Relaxed structures: amorphous Ta38Si37Y25 oxynitride with 29% N

A learned potential made each cell by melting and quenching, and set its density. DFT then relaxed only the atoms.

A cell of the glass (N15O37Si10Ta11Y8), relaxed in r2SCAN:
81
Lattice="10.3649 0 0 0 10.3649 0 0 0 10.3649" pbc="T T T"
O 0.617 3.012 0.078
O 3.758 5.045 0.195
Ta 8.076 6.056 0.242
Y 8.364 9.395 0.291
Ta 6.894 3.141 0.982
Y 3.162 1.692 1.189
O 1.367 0.136 1.389
O 8.739 7.342 1.429
O 1.931 6.887 1.459
Si 5.141 8.964 1.525
Si 0.742 3.546 1.594
O 7.222 5.065 1.832
Ta 3.324 5.819 1.848
O 5.248 2.752 1.908
O 2.346 3.8 1.874
O 4.661 7.42 1.893
O 6.698 9.251 1.876
O 9.221 10.332 2.202
N 10.161 4.715 2.296
O 4.221 10.115 2.306
O 7.994 2.654 2.483
O 0.529 2.199 2.568
Si 0.299 0.554 2.676
Y 0.099 6.92 2.715
O 4.718 5.089 3.134
O 3.145 1.718 3.405
Ta 8.674 4.233 3.524
Y 6.423 6.506 3.49
O 2.265 5.554 3.621
Si 4.162 0.514 3.802
Y 7.49 10.167 3.792
Ta 5.187 3.346 3.921
O 8.563 6.085 3.944
O 5.623 1.24 4.065
N 0.587 0.158 4.266
N 5.971 8.529 4.419
Y 1.692 3.38 4.505
N 6.805 3.993 4.605
N 1.071 7.637 4.695
O 9.579 3.34 4.898
Si 2.151 6.388 5.026
O 8.824 8.868 5.033
O 3.67 9.952 4.995
N 3.901 3.321 5.325
Ta 0.417 9.158 5.567
N 3.57 6.949 5.848
Ta 4.755 8.53 5.845
O 7.644 0.467 6.111
N 1.723 5.116 6.102
Y 7.749 2.626 6.229
Si 4.141 2.905 6.931
Ta 7.945 9.007 6.85
O 1.699 9.76 6.925
N 6.378 7.841 7.001
O 5.7 2.424 7.238
O 3.141 1.641 7.333
N 9.665 8.427 7.446
Ta 2.827 5.881 7.479
N 4.441 9.664 7.66
Si 2.9 0.068 7.76
O 9.151 2.711 7.831
N 3.83 4.223 8.002
O 1.451 6.833 8.361
O 4.187 6.891 8.612
O 7.269 9.683 8.645
Y 5.738 0.915 8.834
Si 0.044 7.558 8.771
Ta 5.549 8.087 8.789
O 9.408 6.342 9.259
O 2.329 0.155 9.374
Si 4.519 4.026 9.542
Ta 9.25 2.409 9.604
O 10.051 0.647 9.778
O 6.093 4.263 9.841
O 4.321 2.406 9.858
N 6.799 7.248 9.976
N 0.231 8.568 10.103
N 7.506 1.647 10.235
Si 0.959 10.037 10.173
O 4.97 9.411 10.322
O 8.551 4.035 10.357

A cell of the glass (N15O36Si11Ta11Y6), relaxed in r2SCAN:
79
Lattice="10.2597 0 0 0 10.2597 0 0 0 10.2597" pbc="T T T"
Y 9.251 6.646 0.016
O 9.721 4.3 0.114
O 8.011 1.156 0.271
O 1.262 2.642 0.392
N 7.245 5.49 0.723
O 1.162 6.569 0.788
Y 3.923 2.376 0.894
O 5.865 10.119 0.928
O 1.138 0.257 1.19
Ta 3.064 6.23 1.156
O 3.224 4.371 1.27
O 2.892 8.351 1.361
Ta 0.885 8.52 1.437
Si 6.928 0.969 1.457
N 5.047 6.748 1.507
O 6.152 2.449 1.553
Ta 0.216 3.453 2.083
N 9.442 7.986 2.106
O 3.407 0.857 2.389
Ta 6.6 5.885 2.482
Y 4.688 8.982 2.471
Si 1.809 0.665 2.636
N 8.764 3.336 2.74
O 6.764 7.94 2.899
O 7.411 0.87 2.987
O 1.1 2.044 3.052
O 2.849 6.444 3.111
O 5.927 4.327 3.284
N 0.754 4.786 3.327
Si 8.35 7.798 3.382
N 1.401 9.478 3.444
Ta 6.927 2.701 3.651
N 8.197 6.114 3.768
Ta 9.43 4.726 4.549
Ta 2.105 5.663 4.617
O 8.556 8.842 4.588
O 4.115 9.463 4.633
O 5.553 1.758 4.664
O 3.272 4.153 4.827
N 7.927 3.332 5.161
Ta 2.017 9.09 5.188
O 2.663 7.344 5.441
N 0.323 6.063 5.557
Ta 4.377 0.749 5.792
O 9.272 0.789 5.927
O 0.089 3.501 5.929
Si 9.13 9.448 5.95
O 2.435 0.451 6.053
O 5.611 4.384 6.143
Si 4.037 3.984 6.258
N 0.359 8.734 6.349
Ta 8.904 2.537 6.648
O 6.894 6.535 6.759
N 3.877 2.479 6.923
O 3.329 5.237 7.026
Si 0.297 7.09 6.963
O 7.959 9.061 7.1
Si 6.648 4.988 7.201
N 5.019 0.202 7.488
O 8.002 4.184 7.624
Si 7.776 7.521 7.731
O 1.636 6.992 7.905
O 7.775 1.679 8.007
N 9.265 6.849 8.026
Si 4.296 1.579 8.278
O 0.013 2.489 8.433
Si 2.644 5.837 8.357
O 5.941 4.919 8.697
O 1.711 4.595 8.892
Y 6.8 10.216 8.896
N 6.907 7.819 9.189
Y 0.967 0.58 9.335
O 3.066 1.193 9.287
O 5.376 2.188 9.346
Si 0.636 3.578 9.462
N 3.758 6.386 9.495
Y 7.421 3.24 9.7
Ta 5.747 6.454 9.914
O 0.223 8.828 9.93

A cell of the glass (N15O37Si10Ta11Y8), relaxed in r2SCAN:
81
Lattice="10.3649 0 0 0 10.3649 0 0 0 10.3649" pbc="T T T"
N 4.582 7.216 0.049
O 4.843 4.388 0.128
Si 3.884 5.718 0.066
O 10.201 1.262 0.373
Si 0.984 2.472 0.605
Y 0.921 5.386 0.583
N 4.617 9.712 0.593
N 2.553 1.815 0.771
Ta 8.351 1.518 1.124
O 6.314 1.71 1.105
N 7.79 9.978 1.244
O 0.022 7.205 1.323
O 2.942 6 1.434
Ta 8.71 8.204 1.39
O 7.849 3.646 1.514
N 2.317 9.075 1.778
Ta 5.795 0.033 1.892
Ta 3.837 7.934 1.874
N 0.518 3.522 1.954
Ta 2.67 0.588 2.225
O 7.797 7.009 2.423
O 5.539 8.437 2.649
O 8.836 1.444 2.955
O 9.645 9.145 2.999
N 4.371 0.638 3.193
Y 8.589 4.942 3.25
Y 1.064 7.801 3.232
N 1.336 1.204 3.513
Si 0.753 2.849 3.533
O 3.258 7.428 3.718
O 6.768 0.047 3.955
O 6.537 5.217 4.022
O 10.139 6.313 4.011
Ta 8.7 10.304 4.192
Y 6.507 7.542 4.33
O 9.683 3.237 4.419
O 1.769 3.66 4.544
O 4.277 3.921 4.796
Ta 4.975 0.357 5.192
Si 5.5 4.881 5.222
O 8.31 8.593 5.342
O 1.138 8.703 5.289
O 3.059 1.595 5.497
Si 3.001 3.219 5.514
Ta 1.305 0.257 5.59
N 9.817 0.678 5.559
O 5.037 6.364 5.666
O 8.724 5.117 5.782
N 5.714 9.019 5.932
Si 9.252 3.64 5.969
Y 3.268 7.517 5.957
Y 9.933 6.956 6.078
N 5.833 1.598 6.158
O 3.322 9.757 6.209
O 6.194 4.271 6.524
O 1.654 6.141 6.627
O 8.178 2.706 6.824
O 0.17 3.428 6.939
Si 6.514 2.798 7.077
O 2.865 3.669 7.095
Ta 7.145 8.941 7.238
O 8.089 7.222 7.513
N 1.349 0.36 7.564
Si 2.948 10.202 7.811
O 8.196 10.332 7.766
Ta 1.244 4.738 7.986
Y 9.745 1.473 8.183
O 3.958 0.876 8.426
O 3.321 8.748 8.545
O 5.939 2.848 8.606
N 10.178 5.88 8.633
O 5.992 8.811 8.729
Si 8.578 6.443 8.907
Y 3.588 2.747 9.23
O 2.734 5.409 9.299
N 7.542 5.237 9.426
N 1.089 3.411 9.528
Si 4.637 8.685 9.587
O 8.21 2.385 9.685
O 8.482 7.696 9.955
Ta 6.845 3.774 10.194

A cell of the glass (N15O36Si11Ta11Y6), relaxed in r2SCAN:
79
Lattice="10.2597 0 0 0 10.2597 0 0 0 10.2597" pbc="T T T"
O 3.07 1.484 0.036
O 10.21 4.31 0.205
O 7.909 2.405 0.42
O 9.615 0.73 0.826
Si 2.15 7.984 0.883
O 6.089 9.394 0.95
Ta 8.662 4.025 1.077
N 0.491 8.492 1.191
N 3.339 9.169 1.237
Si 3.17 0.629 1.443
O 5.744 6.027 1.409
O 2.459 6.621 1.734
Si 4.897 9.262 2.023
O 1.759 0.879 2.241
Ta 0.136 10.213 2.218
O 8.463 5.577 2.275
Ta 9.586 7.329 2.434
N 4.546 0.658 2.495
N 7.909 8.072 2.552
O 9.199 3.2 2.892
O 6.869 2.025 3.026
Ta 6.552 6.553 3.206
Si 2.25 6.258 3.323
N 5.242 8.175 3.284
O 0.645 5.905 3.461
O 9.101 0.647 3.615
O 6.141 4.606 3.646
Si 5.532 1.361 3.697
Si 8.329 2.087 3.7
O 3.181 4.985 3.757
N 10.254 8.579 3.783
N 2.647 7.588 4.313
O 4.666 2.479 4.512
Y 9.442 4.759 4.679
N 7.917 6.566 4.715
Si 4.3 7.84 4.687
O 6.21 0.339 4.797
Ta 4.662 4.399 4.841
Y 8.127 9.04 4.769
N 5.253 6.435 5.101
O 1.748 0.347 5.232
N 8.476 2.603 5.315
Ta 1.277 8.849 5.293
O 0.848 3.584 5.807
O 4.27 8.851 5.961
O 9.846 9.448 6.277
Ta 6.839 6.491 6.424
Y 0.25 1.441 6.463
N 5.935 4.037 6.601
N 3.418 4.37 6.649
O 7.116 8.304 6.622
Y 5.395 0.337 6.91
Ta 7.67 3.162 6.938
Si 1.842 3.949 7.041
N 8.403 5.176 6.975
O 1.635 7.976 6.956
Si 4.638 3.845 7.716
N 7.225 1.49 7.832
O 1.893 2.48 7.924
O 3.021 0.032 8.022
O 4.41 2.188 8.017
O 1.06 5.016 7.972
O 5.457 6.521 7.985
Y 3.668 8.023 7.981
O 9.254 2.997 8.21
O 10.238 0.639 8.514
Y 0.252 8.703 8.541
Ta 9.508 5.148 8.626
Si 3.032 1.495 8.651
O 5.437 9.313 8.681
O 9.525 6.904 9.04
O 4.804 4.398 9.229
Ta 8.592 1.305 9.256
O 8.028 9.714 9.417
O 2.156 7.745 9.548
Si 6.619 8.99 9.738
N 7.723 4.856 9.792
Ta 6.088 5.774 9.841
O 6.979 7.442 9.775

A cell of the glass (N15O37Si10Ta11Y8), relaxed in r2SCAN:
81
Lattice="10.3649 0 0 0 10.3649 0 0 0 10.3649" pbc="T T T"
N 4.878 0.867 0.307
Si 3.451 1.815 0.333
Si 8.223 0.148 0.621
O 8.468 8.91 0.725
N 9.708 0.943 0.833
O 7.088 2.863 0.83
Ta 0.68 5.873 0.873
O 2.175 0.957 0.986
Si 3.863 7.035 1.034
O 2.205 7.273 0.955
Ta 8.118 7.121 1.072
N 3.992 2.94 1.481
O 10.124 4.119 1.468
O 4.591 8.326 1.73
Ta 5.879 1.955 1.878
O 7.369 0.511 1.968
N 9.878 6.924 2.075
N 4.305 5.931 2.203
O 1.811 4.842 2.32
O 6.897 6.918 2.413
Y 3.342 9.959 2.37
Si 0.515 3.997 2.936
Ta 4.034 4.117 3.017
O 5.014 0.666 3.235
Y 9.443 0.796 3.235
N 5.838 3.459 3.271
Ta 5.108 7.217 3.582
O 1.67 0.045 3.714
N 0.455 2.534 3.696
Si 10.096 6.716 3.792
O 8.224 2.426 4.01
O 10.15 5.049 4.014
O 3.894 8.624 4.229
O 1.038 7.419 4.316
N 3.153 3.11 4.448
Si 6.868 3.107 4.577
O 8.752 7.177 4.57
Ta 1.946 1.721 4.769
N 4.609 5.873 4.828
O 6.391 8.313 4.773
O 8.421 9.918 4.763
Si 7.96 8.427 5.247
Y 5.243 10.362 5.264
O 6.065 2.011 5.54
Y 2.018 8.78 5.611
Y 9.615 3.396 5.747
N 7.396 4.157 5.826
O 3.243 0.601 5.942
O 0.392 10.21 6.024
O 1.174 2.438 6.366
Ta 4.218 5.845 6.709
O 8.481 1.629 6.939
N 8.233 8.489 6.925
N 2.44 5.128 7.016
Ta 9.203 10.231 6.994
O 9.957 5.193 7.152
Y 3.164 2.824 7.291
Ta 6.558 3.117 7.271
O 3.463 7.768 7.288
N 4.971 4.166 7.356
O 1.021 7.47 7.37
Si 1.013 5.814 7.611
O 5.845 6.803 7.584
Y 8.059 6.219 7.863
O 5.558 1.435 8.029
O 7.626 4.047 8.535
O 9.985 10.172 8.709
O 5.521 9.255 8.77
Ta 2.368 7.713 8.95
Si 5.584 7.639 8.974
O 0.214 2.463 9.126
Si 5.777 0.42 9.283
O 2.755 2.084 9.273
N 1.215 6.02 9.353
O 1.965 9.444 9.409
O 7.389 0.486 9.634
N 4.17 7.085 9.728
Ta 0.753 0.872 9.841
O 6.946 7.158 9.773
Y 8.885 3.342 10.175
O 9.092 5.812 10.256

A cell of the glass (N15O35Si11Ta10Y7), relaxed in r2SCAN:
78
Lattice="10.2331 0 0 0 10.2331 0 0 0 10.2331" pbc="T T T"
N 1.551 8.474 0.011
O 5.308 0.305 0.145
O 0.825 0.944 0.121
O 8.725 2.406 0.305
Si 0.582 7.086 0.379
Ta 4.059 3.678 0.569
O 9.366 7.502 0.994
Si 1.476 9.934 0.955
Y 0.64 2.943 1.11
O 2.99 0.123 1.336
O 1.298 5.99 1.336
Si 4.546 0.465 1.58
O 6.666 7.329 1.606
Y 7.149 3.032 1.696
O 4.76 2.136 1.905
N 2.898 4.105 2.076
O 0.68 9.773 2.409
O 9.277 3.396 2.677
O 5.924 4.722 2.673
N 3.936 7.039 2.818
Ta 2.362 5.923 3.048
N 5.042 9.869 2.959
Ta 6.026 6.514 3.072
Y 9.245 8.249 3.098
O 1.957 1.878 3.256
O 7.612 9.549 3.53
Ta 3.45 2.965 3.631
Si 4.153 8.584 3.654
O 7.404 2.058 3.768
N 0.932 6.9 3.883
O 7.869 6.511 4.041
Si 8.902 2.804 4.163
Ta 1.417 0.229 4.299
N 2.742 9.165 4.371
Ta 6.464 0.423 4.507
N 2.993 4.571 4.63
O 5.409 7.807 4.559
N 4.809 1.988 4.658
N 9.93 1.668 4.815
O 8.484 4.097 5.109
N 0.014 9.361 5.284
Si 8.286 5.694 5.471
Ta 0.883 7.558 5.765
O 7.781 0.341 5.915
O 2.439 1.173 5.887
Si 9.408 0.559 6
Si 4.106 1.183 5.991
O 2.633 6.715 6.088
N 5.148 10.076 6.199
Si 2.929 5.114 6.277
O 6.924 5.87 6.348
N 9.711 6.276 6.306
Y 5.408 7.6 6.724
O 1.641 4.328 6.975
N 4.289 5.163 7.316
O 4.288 1.932 7.479
O 1.347 8.397 7.522
N 9.88 1.022 7.588
Y 6.361 4.029 7.889
Ta 0.02 4.896 8.004
Y 1.842 1.755 8.138
O 8.518 4.323 8.065
N 6.887 1.595 8.343
O 6.239 8.909 8.304
Ta 5.409 0.402 8.377
O 3.659 7.552 8.548
O 3.125 10.085 8.593
Si 2.397 8.636 8.712
Si 4.312 6.053 8.768
O 5.93 6.297 8.928
Ta 8.634 1.157 9.077
O 0.622 3.558 9.213
O 0.196 6.335 9.192
O 8.379 9.743 9.825
O 3 2.574 9.882
Y 7.435 7.827 9.876
O 3.63 5.379 10.04
O 5.892 3.693 10.149
